Relaxed point defects in La4SiCu3 (Pm)

Each is one defect in a periodic cell, named by the atoms that it adds and removes. Nearby atoms may have rearranged, and its site needn't be the most stable one. Unless it was free, the lattice is the bulk crystal's, which may come from another functional.

One La vacancy (Cu18La23Si6), relaxed in r2SCAN:
47
Lattice="-7.7515 0 5.4616 16.017 0 0.7636 0 12.8796 0" pbc="T T T"
La 1.285 0 0.619
Cu 3.654 2.149 0.69
La 1.424 4.254 0.691
La 1.424 8.626 0.691
Cu 3.654 10.73 0.69
Cu 3.759 6.44 0.768
La 9.435 0 1.053
La 9.428 4.288 1.057
Cu 11.761 6.44 1.135
La 9.428 8.592 1.057
Cu 11.783 2.19 1.177
Cu 11.783 10.69 1.177
La -2.38 4.258 2.208
La -2.38 8.622 2.208
La -2.381 0 2.257
Cu -0.09 6.44 2.325
Cu -0.07 2.128 2.39
Cu -0.07 10.751 2.39
La 5.572 4.373 2.569
La 5.572 8.507 2.569
Cu 7.978 2.167 2.667
Cu 7.944 6.44 2.726
Cu 7.978 10.713 2.667
Si 0.466 0 3.627
La 2.875 2.042 3.554
Si 0.474 4.233 3.635
La 2.792 6.44 3.607
Si 0.474 8.646 3.635
La 2.875 10.838 3.554
Si 8.497 0 3.914
La 10.805 2.168 3.956
Si 8.458 4.319 4.019
La 10.825 6.44 3.998
Si 8.458 8.561 4.019
La 10.805 10.711 3.956
Cu -3.648 0 5.088
Cu -3.518 4.282 5.08
La -1.246 6.44 5.067
Cu -3.518 8.597 5.08
La -1.281 2.081 5.23
La -1.281 10.799 5.23
La 6.651 2.065 5.281
La 6.651 10.814 5.281
Cu 4.469 4.283 5.43
Cu 4.469 8.596 5.43
La 6.745 6.44 5.503
Cu 4.397 0 5.659

One Cu vacancy (Cu17La24Si6, net moment 0.7 μB), relaxed in r2SCAN:
47
Lattice="-7.7515 0 5.4616 16.017 0 0.7636 0 12.8796 0" pbc="T T T"
La 1.422 0.017 0.674
La 1.422 4.276 0.674
La 1.409 8.586 0.69
Cu 3.746 2.147 0.775
Cu 3.764 6.422 0.798
Cu 3.764 10.751 0.798
La 9.411 8.586 1.047
La 9.356 0.021 1.078
Cu 11.768 2.147 1.115
La 9.356 4.272 1.078
Cu 11.74 6.417 1.15
Cu 11.74 10.756 1.15
La -2.413 0.037 2.125
La -2.413 4.256 2.125
Cu -0.096 2.147 2.276
Cu -0.11 6.434 2.342
La -2.445 8.586 2.262
Cu -0.11 10.739 2.342
La 5.599 4.324 2.607
La 5.574 8.586 2.6
La 5.599 12.849 2.607
Cu 7.913 6.477 2.712
Cu 7.913 10.696 2.712
Si 0.445 0.012 3.599
La 2.796 2.147 3.616
Si 0.445 4.281 3.599
La 2.773 6.436 3.623
Si 0.431 8.586 3.62
La 2.773 10.737 3.623
La 10.72 2.147 3.935
Si 8.499 4.45 4.044
La 10.838 6.467 3.986
Si 8.473 8.586 3.985
La 10.838 10.705 3.986
Si 8.499 12.723 4.044
La -1.332 2.147 5.012
Cu -3.573 0.015 5.058
Cu -3.573 4.278 5.058
La -1.261 6.398 5.116
Cu -3.546 8.586 5.133
La -1.261 10.775 5.116
La 6.848 2.147 5.272
Cu 4.457 0.004 5.452
Cu 4.457 4.289 5.452
La 6.738 6.495 5.511
Cu 4.432 8.586 5.497
La 6.738 10.677 5.511

One Si vacancy (Cu18La24Si5, net moment 1.5 μB), relaxed in r2SCAN:
47
Lattice="-7.7515 0 5.4616 16.017 0 0.7636 0 12.8796 0" pbc="T T T"
La 1.449 4.322 0.655
Cu 3.769 6.44 0.746
La 1.449 8.558 0.655
La 1.348 0 0.802
Cu 3.772 2.122 0.774
Cu 3.772 10.758 0.774
La 9.392 4.249 1.046
La 9.392 8.631 1.046
La 9.373 0 1.071
Cu 11.731 6.44 1.144
Cu 11.738 2.122 1.155
Cu 11.738 10.758 1.155
La -2.387 0 2.195
Cu -0.151 2.32 2.242
La -2.486 4.339 2.243
La -2.486 8.54 2.243
Cu -0.151 10.559 2.242
Cu -0.115 6.44 2.318
La 5.597 0 2.535
La 5.591 4.278 2.585
La 5.591 8.601 2.585
Cu 7.916 2.139 2.738
Cu 7.906 6.44 2.732
Cu 7.916 10.74 2.738
La 2.75 2.183 3.58
Si 0.441 4.357 3.574
La 2.805 6.44 3.592
Si 0.441 8.523 3.574
La 2.75 10.697 3.58
Si 8.485 0 4.035
La 10.806 2.122 4.015
Si 8.458 4.286 4.012
La 10.784 6.44 3.977
Si 8.458 8.594 4.012
La 10.806 10.757 4.015
La -1.21 2.187 5.044
La -1.21 10.692 5.044
Cu -3.515 0 5.058
Cu -3.52 4.269 5.097
Cu -3.52 8.611 5.097
La -1.236 6.44 5.17
Cu 4.394 0 5.438
La 6.737 2.124 5.508
Cu 4.425 4.275 5.468
La 6.733 6.44 5.492
Cu 4.425 8.604 5.468
La 6.737 10.755 5.508
